Relaxed structures from a DFT study of these cases:
- an N dangling bond (backed by two Si) near the interface of SiO2 on Si3N4 (model 2)
- an N dangling bond (backed by two Si) with added H near the interface of SiO2 on Si3N4 (model 2)

They can include metastable forms and reference structures, such as a clean host or a free molecule. Learned potentials proposed many of the starting structures, and made any amorphous part.

A periodic cell (H17N81O72Si94, charge +1, net moment 1 μB), relaxed in r2SCAN:
264
Lattice="11.3 0 0 0 11.3 0 -0.2279 0.9257 25.4412" pbc="T T T"
Si 1.484 0.695 0.12
O 9.842 2.285 0.119
O 3.074 3.413 0.105
O 10.44 9.292 0.09
H 6.396 5.529 0.36
H 2.373 9.124 0.628
O 2.889 0.955 0.948
Si 8.695 1.409 0.884
N 2.136 5.815 0.891
O 10.805 6.682 0.921
H 7.308 9.302 0.978
N 0.297 0.172 1.212
H 2.742 6.583 1.153
N 6.977 8.377 1.22
N 7.322 2.536 1.337
N 6.821 5.676 1.278
Si 8.081 7.059 1.279
Si 0.198 9.716 1.266
Si 3.08 2.493 1.447
N 9.428 4.497 1.448
N 1.795 9.081 1.461
H 5.748 0.518 1.835
Si 7.815 4.101 1.894
N 5.812 6.314 2.138
N 1.571 3.01 2.213
Si 1.762 4.811 2.234
Si 10.273 5.837 2.226
Si 6.013 1.865 2.378
N 9.198 0.924 2.482
N 4.485 2.77 2.461
Si 5.854 8.061 2.462
Si 10.776 0.213 2.739
H 5.4 5.654 2.784
N 8.866 6.68 2.833
N 4.281 8.597 2.845
N 10.751 9.793 2.793
Si 2.687 9.213 2.948
H 2.8 0.279 3.12
N 0.396 5.512 3.072
H 10.139 9.135 3.246
N 7.523 4.338 3.546
N 2.78 4.874 3.608
N 2.945 10.78 3.715
N 6.802 1.801 3.944
Si 1.12 2.422 3.881
Si 3.807 3.51 3.948
Si 8.457 1.257 4.004
N 6.438 8.693 4.003
N 0.284 0.918 4.083
Si 8.222 5.749 4.205
N 1.951 8.264 4.185
H 1.023 8.639 4.384
Si 1.238 5.039 4.526
Si 4.792 8.671 4.54
N 2.685 2.37 4.574
Si 6.734 3.368 4.763
N 0.364 3.599 4.915
N 9.189 2.446 5.06
N 5.068 3.764 5.075
N 9.607 5.47 5.222
N 7.019 6.39 5.236
N 4.235 7.136 5.215
N 8.835 11.26 5.164
Si 7.307 8.086 5.339
Si 3.392 11.104 5.38
Si 2.577 7.396 5.514
N 8.986 8.223 5.535
Si 10.093 3.832 5.638
Si 0.423 0.242 5.755
N 1.738 5.901 5.835
N 4.309 9.745 5.765
Si 9.448 9.835 5.947
N 11.193 9.882 5.904
N 4.294 1.073 6.187
Si 2.853 1.982 6.229
Si 5.535 6.674 6.176
N 1.996 0.437 6.272
Si 9.216 1.251 6.292
N 7.38 3.796 6.302
Si 9.576 6.785 6.424
N 6.25 8.209 6.705
Si 4.86 3.841 6.839
N 10.785 1.144 6.902
N 3.189 3.44 7.146
N 2.066 8.033 7.059
N 11.014 7.225 7.2
Si 0.525 8.818 7.152
Si 5.323 9.567 7.196
N 5.47 5.436 7.336
N 10.185 3.796 7.431
Si 7.216 5.155 7.414
Si 1.262 6.459 7.357
N 8.805 10.028 7.521
N 6.148 11.041 7.471
N 8.215 1.421 7.647
Si 5.038 1.041 7.716
N 8.586 6.16 7.678
N 5.638 2.626 7.822
Si 7.311 2.829 7.763
Si 10.851 2.348 8.138
Si 7.698 11.144 8.134
H 9.142 9.368 8.213
N 1.145 2.617 8.627
Si 2.372 3.776 8.609
Si 9.294 4.818 8.6
N 0.131 9.545 8.612
H 11.197 10.528 8.59
N 1.831 5.465 8.67
N 4.591 9.368 8.693
N 7.726 4.116 8.786
H 4.123 8.475 8.903
N 4.273 0.789 9.278
H 7.696 10.981 9.555
N 10.372 1.893 9.823
N 10.119 5.245 10.024
N 3.705 7.268 10.049
Si 4.497 10.508 9.95
N 3.233 3.419 10.13
Si 2.217 6.394 10.067
Si 0.732 2.149 10.248
Si 0.03 8.828 10.159
H 4.583 6.831 10.297
N 1.365 7.827 10.396
Si 3.586 1.763 10.521
N 9.763 8.115 10.584
H 7.079 8.418 10.578
N 1.961 1.14 10.801
N 3.082 10.064 10.924
Si 9.652 6.512 11.068
Si 2.9 8.396 11.104
N 7.848 1.57 11.224
N 0.727 3.517 11.245
N 0.234 10.172 11.165
N 5.757 10.698 11.15
Si 9.506 1.989 11.375
H 7.24 2.367 11.386
Si 8.277 8.666 11.376
N 8.611 10.339 11.432
Si 2.309 3.971 11.518
Si 10.725 4.51 11.526
N 2.259 5.618 11.592
O 8.071 6.314 11.605
Si 1.722 10.954 11.56
Si 7.29 11.35 11.739
Si 10.149 10.638 12.025
N 4.428 1.607 12.104
N 9.531 3.506 12.185
N 10.451 0.989 12.417
O 4.646 5.365 12.411
N 10.736 6.046 12.351
Si 5.107 11.358 12.595
N 3.248 7.871 12.69
Si 3.272 6.19 12.844
O 7.05 3.939 12.935
O 2.691 3.384 12.963
N 8.177 8.261 13.096
Si 7.813 6.587 13.257
N 1.561 11.221 13.303
Si 5.745 4.761 13.429
H 3.59 8.52 13.382
N 6.64 11.396 13.384
Si 3.942 2.541 13.503
Si 8.583 3.903 13.54
O 4.066 10.513 13.48
N 10.302 10.157 13.668
Si -0.051 11.587 13.825
O 6.376 6.194 13.936
N 8.877 5.504 14.119
Si 10.41 6.29 14.068
O 4.961 3.584 14.244
Si 9.18 9.06 14.278
Si 2.903 11.285 14.322
O 2.898 5.773 14.364
O 3.473 1.484 14.622
O 8.767 2.813 14.734
O 10.087 7.762 14.738
O 0.322 5.702 14.953
Si 6.928 11.012 15.043
O 0.065 0.911 15.284
O 8.17 9.936 15.252
Si 1.82 5.579 15.554
O 5.607 10.332 15.715
O 2.88 10.556 15.756
O 7.14 1.109 15.882
Si 8.27 2.232 16.174
O 1.888 4.086 16.176
Si 4.253 10.167 16.568
O 2.164 6.693 16.679
Si 10.959 0.899 16.858
O 9.417 1.37 16.948
O 4.041 8.621 16.955
O 7.805 3.535 17.06
O 3.041 2.053 17.334
Si 1.787 3.057 17.414
O 8.982 5.993 17.423
O 0.472 2.13 17.493
O 0.033 10.74 17.507
O 10.633 8.121 17.558
Si 2.934 7.697 17.689
Si 7.869 4.904 17.95
O 4.34 11.102 17.883
O 6.379 5.581 18.073
Si 10.08 6.793 18.324
O 1.772 8.704 18.33
Si 0.222 9.297 18.266
Si 3.762 1.175 18.47
O 0.073 5.89 18.742
O 3.904 6.79 18.669
O 1.791 3.888 18.797
O 4.949 2.103 19.062
Si 5.233 5.984 19.178
O 8.44 4.582 19.432
O 2.707 0.856 19.68
Si 0.819 4.803 19.697
O 9.392 7.304 19.715
O 10.845 9.483 19.76
O 4.684 4.616 19.859
O 8.759 2.146 20.13
Si 4.933 3.108 20.33
O 10.904 3.899 20.332
Si 9.301 3.678 20.445
O 5.982 6.81 20.376
Si 9.845 8.54 20.656
O 1.856 5.472 20.753
O 6.411 11.785 20.797
Si 7.456 1.715 20.996
O 6.408 2.98 21.018
Si 2.911 1.2 21.252
O 3.713 2.635 21.325
O 8.489 9.212 21.263
O 10.716 8.007 21.923
O 3.934 11.394 21.884
O 1.485 1.174 22.033
O 8.887 4.069 21.965
Si 5.861 6.569 21.978
Si 2.616 6.096 22.054
O 2.057 7.61 22.134
Si 5.523 11.36 22.126
O 4.239 6.326 22.21
O 8.136 1.366 22.438
O 6.045 9.883 22.401
Si 7.477 9.155 22.543
O 1.065 9.987 22.539
O 6.558 5.239 22.556
Si 0.786 8.415 22.677
O 6.842 7.658 22.751
Si 7.846 4.481 23.128
Si 0.754 11.463 23.09
O 2.082 5.136 23.252
O 10.445 11.617 23.372
O 5.844 0.97 23.462
Si 7.295 1.629 23.796
O 8.321 9.902 23.754
O 7.197 3.228 23.94
O 8.719 5.31 24.233
O 0.648 8.068 24.246
Si 9.316 11.032 24.431
O 1.481 11.665 24.54
O 0.978 2.893 24.566
Si 1.511 4.437 24.58
N 8.222 1.002 25.13
N 0.097 5.363 25.075
Si 9.785 4.812 25.379
Si 0.487 7.024 25.434

A periodic cell (H17N81O72Si94, charge +1, net moment 1 μB), relaxed in r2SCAN:
264
Lattice="11.3 0 0 0 11.3 0 -0.2279 0.9257 25.4412" pbc="T T T"
Si 1.508 0.655 0.13
O 9.866 2.138 0.104
O 3.102 3.39 0.116
O 10.468 9.254 0.11
H 6.321 5.031 0.316
H 2.41 9.156 0.668
N 7.222 5.19 0.752
O 10.673 6.555 0.813
Si 8.704 1.285 0.878
N 2.087 5.827 0.856
H 7.605 9.024 0.875
O 2.898 0.929 0.981
H 2.624 6.64 1.137
N 0.321 0.15 1.237
N 6.974 8.318 1.216
N 7.336 2.35 1.342
Si 0.21 9.697 1.277
Si 3.083 2.477 1.456
N 1.814 9.085 1.487
N 9.58 4.233 1.552
Si 7.296 6.645 1.637
Si 7.877 3.958 1.773
H 5.658 0.433 1.898
N 1.566 3.009 2.213
Si 1.72 4.828 2.2
Si 10.18 5.752 2.154
Si 6.004 1.785 2.375
N 9.202 0.837 2.502
N 4.48 2.727 2.478
N 5.832 6.702 2.506
Si 5.874 8.389 2.531
N 8.718 6.521 2.735
Si 10.793 0.186 2.754
N 10.796 9.762 2.828
N 4.297 8.944 2.934
N 0.357 5.563 3.039
Si 2.641 9.299 2.991
H 5.324 6.058 3.08
H 2.884 0.364 3.192
H 10.098 9.136 3.198
N 7.479 4.262 3.48
N 2.756 4.893 3.572
N 2.813 10.868 3.81
Si 1.103 2.451 3.873
Si 3.785 3.526 3.922
Si 8.439 1.218 3.995
N 6.779 1.736 3.963
N 0.259 0.944 4.108
N 6.456 8.952 4.104
Si 8.162 5.68 4.151
N 1.937 8.298 4.192
H 0.957 8.553 4.305
Si 1.211 5.088 4.481
N 2.659 2.408 4.591
Si 4.799 8.809 4.616
Si 6.692 3.333 4.697
N 0.346 3.636 4.897
N 9.159 2.462 5.072
N 5.044 3.769 5.064
N 9.554 5.464 5.201
N 7.011 6.43 5.204
N 4.238 7.218 5.181
N 8.83 11.275 5.195
Si 7.308 8.138 5.329
Si 2.576 7.428 5.507
N 8.99 8.246 5.52
Si 3.339 11.149 5.476
Si 10.091 3.858 5.624
Si 0.401 0.273 5.78
N 1.747 5.922 5.807
N 4.237 9.789 5.87
N 11.188 9.911 5.928
Si 9.447 9.847 5.962
Si 5.532 6.709 6.129
N 4.26 1.124 6.216
Si 2.819 2.042 6.245
N 1.957 0.502 6.34
Si 9.19 1.262 6.315
N 7.363 3.77 6.26
Si 9.565 6.796 6.378
N 6.236 8.23 6.702
Si 4.831 3.868 6.818
N 10.757 1.177 6.916
N 2.062 8.041 7.065
N 3.171 3.49 7.157
N 11.008 7.224 7.159
Si 0.516 8.82 7.15
Si 5.321 9.582 7.241
N 5.475 5.451 7.281
Si 1.259 6.466 7.335
N 10.169 3.822 7.425
Si 7.217 5.188 7.371
N 8.788 10.037 7.533
N 6.134 11.071 7.478
N 8.58 6.187 7.65
Si 5.026 1.069 7.729
N 8.195 1.438 7.672
N 5.625 2.665 7.814
Si 7.299 2.846 7.773
Si 10.836 2.381 8.146
H 9.125 9.38 8.228
Si 7.682 11.154 8.15
N 1.133 2.646 8.629
Si 2.358 3.807 8.624
Si 9.286 4.856 8.586
N 0.112 9.536 8.614
H 11.172 10.518 8.587
N 1.815 5.49 8.672
N 7.71 4.155 8.751
N 4.638 9.371 8.752
H 4.174 8.473 8.968
N 4.279 0.814 9.294
H 7.677 10.98 9.569
N 10.362 1.916 9.826
N 10.098 5.264 10.022
Si 4.506 10.531 9.979
N 3.223 3.44 10.138
Si 2.204 6.415 10.071
N 3.699 7.279 10.058
Si 0.724 2.167 10.25
Si 0.02 8.84 10.168
H 4.568 6.833 10.324
N 1.359 7.848 10.41
Si 3.578 1.786 10.536
N 9.752 8.13 10.594
H 7.07 8.437 10.592
N 1.954 1.157 10.799
N 3.079 10.081 10.929
Si 9.637 6.527 11.076
Si 2.896 8.412 11.115
N 7.842 1.588 11.229
N 0.717 3.538 11.242
N 0.227 10.192 11.161
N 5.759 10.727 11.171
Si 9.501 2.005 11.383
H 7.239 2.383 11.417
Si 8.269 8.683 11.389
N 8.607 10.356 11.441
Si 2.297 3.992 11.528
Si 10.711 4.525 11.525
N 2.252 5.637 11.597
O 8.059 6.325 11.614
Si 1.717 10.97 11.562
Si 7.291 11.37 11.758
Si 10.146 10.654 12.03
N 4.421 1.631 12.115
N 9.521 3.522 12.188
N 10.451 1.005 12.418
O 4.641 5.376 12.415
N 10.726 6.057 12.352
Si 5.109 11.388 12.614
N 3.251 7.886 12.698
O 7.042 3.946 12.949
Si 3.269 6.203 12.851
O 2.673 3.396 12.97
N 8.174 8.272 13.105
Si 7.808 6.598 13.268
N 1.56 11.231 13.3
Si 5.737 4.772 13.439
H 3.59 8.532 13.393
N 6.643 11.42 13.4
Si 3.926 2.559 13.516
O 4.066 10.531 13.481
Si 8.577 3.91 13.55
N 10.3 10.173 13.672
Si -0.048 11.601 13.828
O 6.37 6.205 13.943
N 8.874 5.513 14.124
Si 10.41 6.295 14.075
O 4.946 3.601 14.254
Si 9.182 9.07 14.285
Si 2.899 11.292 14.327
O 2.893 5.779 14.366
O 3.461 1.494 14.628
O 8.768 2.807 14.729
O 10.094 7.772 14.733
O 0.323 5.701 14.953
Si 6.928 11.017 15.058
O 0.085 0.929 15.281
O 8.172 9.942 15.258
Si 1.821 5.564 15.56
O 5.605 10.33 15.711
O 2.878 10.547 15.751
O 7.139 1.11 15.895
Si 8.281 2.223 16.177
O 1.888 4.061 16.158
Si 4.25 10.147 16.564
O 2.177 6.66 16.694
Si 10.974 0.891 16.857
O 9.428 1.349 16.933
O 4.047 8.594 16.924
O 7.824 3.525 17.056
O 3.04 2.024 17.328
Si 1.797 3.042 17.409
O 9.01 5.973 17.401
O 0.474 2.123 17.502
O 10.67 8.098 17.53
O 0.059 10.724 17.476
Si 2.957 7.673 17.69
Si 7.897 4.893 17.947
O 4.329 11.068 17.885
O 6.404 5.564 18.063
Si 0.247 9.282 18.244
Si 10.106 6.777 18.303
O 1.799 8.691 18.321
Si 3.759 1.148 18.47
O 0.094 5.877 18.74
O 3.94 6.779 18.667
O 1.818 3.885 18.781
O 4.956 2.067 19.05
Si 5.26 5.952 19.177
O 8.478 4.564 19.419
O 2.706 0.835 19.682
Si 0.843 4.788 19.693
O 9.4 7.303 19.675
O 10.859 9.48 19.725
O 4.698 4.576 19.831
O 8.78 2.114 20.102
Si 4.954 3.072 20.32
O 10.933 3.868 20.312
Si 9.328 3.642 20.429
O 6.024 6.747 20.38
Si 9.871 8.525 20.624
O 1.883 5.454 20.746
O 6.436 11.755 20.773
Si 7.482 1.683 20.981
O 6.432 2.948 20.996
O 8.527 9.192 21.25
Si 2.938 1.162 21.255
O 3.739 2.599 21.321
O 10.777 7.965 21.849
O 8.909 4.007 21.944
O 3.968 11.35 21.859
Si 5.915 6.507 21.987
O 1.523 1.128 22.057
Si 2.664 6.048 22.054
Si 5.558 11.321 22.107
O 4.288 6.26 22.203
O 2.109 7.561 22.169
O 8.165 1.315 22.418
O 6.091 9.851 22.389
Si 7.515 9.108 22.531
O 1.113 9.937 22.545
O 6.628 5.195 22.582
O 6.884 7.617 22.724
Si 0.816 8.364 22.659
Si 0.789 11.407 23.103
Si 7.916 4.428 23.151
O 2.138 5.061 23.232
O 5.868 0.937 23.438
O 10.478 11.549 23.372
O 8.371 9.819 23.748
Si 7.328 1.573 23.783
O 7.248 3.169 23.943
O 8.874 5.189 24.216
O 0.588 8.008 24.209
Si 9.343 10.958 24.424
O 1.035 2.837 24.557
Si 1.557 4.386 24.565
O 1.499 11.611 24.566
N 0.148 5.27 25.067
N 8.237 12.202 25.113
Si 9.86 4.67 25.415
Si 0.425 6.956 25.39

A periodic cell (H17N81O72Si94, charge +2), relaxed in r2SCAN:
264
Lattice="11.3 0 0 0 11.3 0 -0.2279 0.9257 25.4412" pbc="T T T"
Si 1.473 0.688 0.106
O 9.826 2.245 0.111
O 3.044 3.436 0.117
O 10.419 9.28 0.095
H 6.354 5.605 0.306
H 2.363 9.152 0.611
H 7.505 9.337 0.823
O 2.877 0.955 0.937
Si 8.691 1.354 0.876
N 2.063 5.853 0.876
O 10.681 6.64 0.86
N 0.284 0.173 1.207
N 6.878 5.645 1.181
H 2.538 6.692 1.199
N 7.088 8.502 1.221
N 7.31 2.479 1.342
Si 0.185 9.721 1.252
Si 3.062 2.491 1.44
N 1.787 9.088 1.445
N 9.442 4.428 1.478
Si 7.803 7.057 1.728
H 5.722 0.482 1.865
Si 7.854 3.999 1.906
N 1.553 3.008 2.209
Si 1.746 4.81 2.21
Si 10.275 5.791 2.199
N 6.126 6.47 2.231
Si 5.988 1.836 2.392
Si 5.862 8.362 2.428
N 9.19 0.902 2.485
N 4.473 2.757 2.455
Si 10.779 0.211 2.742
N 4.276 8.687 2.811
N 10.765 9.79 2.792
N 8.92 6.648 2.9
Si 2.655 9.27 2.937
H 5.96 5.88 3.045
H 2.8 0.326 3.131
N 0.386 5.521 3.058
H 10.218 9.122 3.305
N 7.512 4.331 3.536
N 2.77 4.882 3.581
N 2.926 10.816 3.715
Si 1.112 2.425 3.879
Si 3.798 3.519 3.936
Si 8.454 1.244 4.01
N 6.794 1.791 3.951
N 6.438 8.775 3.995
N 0.276 0.923 4.085
N 1.963 8.287 4.168
Si 8.244 5.688 4.277
H 1.042 8.671 4.389
Si 1.235 5.043 4.512
Si 4.775 8.687 4.549
N 2.677 2.384 4.573
Si 6.72 3.351 4.775
N 0.357 3.606 4.906
N 9.175 2.445 5.063
N 5.061 3.776 5.063
N 6.995 6.423 5.154
N 4.237 7.139 5.17
N 8.827 11.254 5.169
N 9.619 5.456 5.26
Si 7.313 8.107 5.324
Si 3.378 11.122 5.388
Si 2.573 7.402 5.497
N 8.988 8.222 5.533
Si 10.103 3.811 5.662
Si 0.415 0.248 5.76
N 1.735 5.911 5.816
N 4.288 9.753 5.766
N 11.194 9.882 5.901
Si 9.45 9.837 5.96
Si 5.535 6.675 6.147
N 4.285 1.085 6.183
Si 2.843 1.996 6.231
N 1.986 0.45 6.275
Si 9.205 1.246 6.301
N 7.372 3.814 6.304
Si 9.576 6.79 6.451
N 6.234 8.217 6.661
Si 4.848 3.845 6.833
N 10.775 1.148 6.9
N 2.071 8.035 7.04
N 3.18 3.454 7.14
N 11.02 7.226 7.206
Si 0.529 8.82 7.156
Si 5.316 9.575 7.196
N 5.465 5.451 7.316
N 10.174 3.786 7.443
Si 1.271 6.458 7.353
N 6.146 11.047 7.444
Si 7.196 5.149 7.463
N 8.8 10.028 7.527
Si 5.032 1.044 7.716
N 8.204 1.421 7.65
N 8.565 6.161 7.683
N 5.632 2.633 7.808
Si 7.305 2.827 7.765
Si 7.685 11.142 8.138
Si 10.848 2.34 8.154
H 9.2 9.427 8.241
N 1.147 2.61 8.623
Si 2.369 3.774 8.616
Si 9.291 4.814 8.614
N 0.12 9.54 8.611
H -0.038 10.538 8.614
N 1.836 5.465 8.662
N 4.614 9.36 8.698
N 7.716 4.109 8.799
H 4.161 8.458 8.924
N 4.282 0.785 9.275
H 7.671 10.975 9.556
N 10.373 1.888 9.825
N 10.118 5.243 10.025
N 3.715 7.263 10.044
Si 4.508 10.504 9.958
N 3.237 3.415 10.125
Si 2.223 6.392 10.067
Si 0.032 8.82 10.165
Si 0.735 2.142 10.254
H 4.583 6.819 10.316
N 1.373 7.825 10.387
Si 3.592 1.759 10.525
N 9.767 8.11 10.58
H 7.085 8.417 10.57
N 1.968 1.134 10.796
N 3.087 10.059 10.917
Si 9.653 6.51 11.076
Si 2.907 8.392 11.104
N 7.849 1.569 11.225
N 0.731 3.518 11.236
N 0.241 10.169 11.16
N 5.764 10.696 11.152
Si 9.507 1.985 11.384
H 7.245 2.363 11.411
Si 8.28 8.665 11.375
N 8.617 10.339 11.421
Si 2.313 3.969 11.519
Si 10.728 4.506 11.534
N 2.263 5.616 11.589
O 8.073 6.313 11.603
Si 1.728 10.949 11.563
Si 7.297 11.347 11.747
Si 10.154 10.636 12.022
N 4.434 1.603 12.103
N 9.534 3.503 12.189
N 10.463 0.987 12.41
O 4.646 5.36 12.409
N 10.74 6.043 12.352
Si 5.112 11.355 12.599
N 3.252 7.867 12.688
Si 3.274 6.186 12.847
O 7.053 3.937 12.932
O 2.692 3.375 12.96
N 8.181 8.26 13.092
Si 7.813 6.587 13.258
N 1.566 11.215 13.302
Si 5.746 4.758 13.428
H 3.592 8.517 13.381
N 6.646 11.391 13.387
Si 3.945 2.537 13.505
Si 8.582 3.901 13.544
O 4.068 10.507 13.475
N 10.302 10.157 13.663
Si -0.046 11.583 13.825
O 6.375 6.193 13.932
N 8.878 5.504 14.116
Si 10.412 6.288 14.073
O 4.963 3.581 14.242
Si 9.182 9.059 14.278
Si 2.908 11.278 14.324
O 2.895 5.767 14.363
O 3.478 1.477 14.621
O 8.764 2.81 14.735
O 10.091 7.762 14.735
O 0.322 5.697 14.954
Si 6.93 11.005 15.049
O 0.069 0.913 15.28
O 8.173 9.931 15.253
Si 1.82 5.573 15.557
O 5.608 10.323 15.713
O 2.883 10.547 15.756
O 7.139 1.102 15.883
Si 8.27 2.224 16.177
O 1.886 4.081 16.179
Si 4.256 10.158 16.571
O 2.166 6.687 16.68
Si 10.961 0.893 16.854
O 9.419 1.363 16.946
O 4.043 8.614 16.963
O 7.801 3.521 17.067
O 3.048 2.059 17.337
Si 1.786 3.053 17.416
O 8.975 5.976 17.415
O 0.476 2.118 17.495
O 10.63 8.11 17.545
O 0.035 10.73 17.492
Si 2.933 7.691 17.692
O 4.344 11.099 17.882
Si 7.862 4.893 17.951
O 6.371 5.569 18.073
Si 10.07 6.786 18.308
O 1.767 8.695 18.331
Si 0.219 9.288 18.251
Si 3.764 1.171 18.467
O 0.06 5.884 18.74
O 3.9 6.782 18.678
O 1.779 3.881 18.803
O 4.952 2.092 19.073
Si 5.228 5.973 19.177
O 8.426 4.577 19.439
O 2.704 0.852 19.675
Si 0.806 4.8 19.694
O 9.368 7.304 19.692
O 10.831 9.481 19.743
O 4.682 4.608 19.871
O 8.755 2.142 20.146
Si 4.929 3.099 20.338
O 10.892 3.904 20.348
O 5.985 6.792 20.379
Si 9.29 3.679 20.453
Si 9.828 8.536 20.627
O 1.844 5.476 20.749
O 6.408 11.769 20.801
Si 7.45 1.702 20.999
O 6.401 2.964 21.039
Si 2.906 1.192 21.244
O 3.709 2.624 21.333
O 8.477 9.209 21.251
O 10.7 7.995 21.892
O 3.921 11.379 21.881
O 1.479 1.169 22.032
O 8.871 4.068 21.98
Si 2.608 6.093 22.044
Si 5.85 6.553 21.977
Si 5.51 11.341 22.12
O 4.227 6.325 22.212
O 2.045 7.604 22.155
O 8.127 1.342 22.447
O 6.034 9.866 22.407
Si 7.467 9.136 22.526
O 1.052 9.977 22.529
O 6.527 5.224 22.587
Si 0.76 8.406 22.655
O 6.837 7.639 22.754
Si 7.819 4.461 23.136
Si 0.747 11.452 23.076
O 2.076 5.129 23.245
O 10.437 11.601 23.366
O 5.826 0.943 23.468
Si 7.274 1.604 23.794
O 8.314 9.863 23.757
O 7.186 3.201 23.956
O 0.572 8.068 24.225
O 8.679 5.288 24.267
Si 9.309 11.005 24.409
O 1.463 11.652 24.537
O 0.973 2.886 24.556
Si 1.498 4.429 24.561
N 8.2 0.957 25.133
N 0.071 5.339 25.055
Si 9.772 4.769 25.371
Si 0.416 7.011 25.394
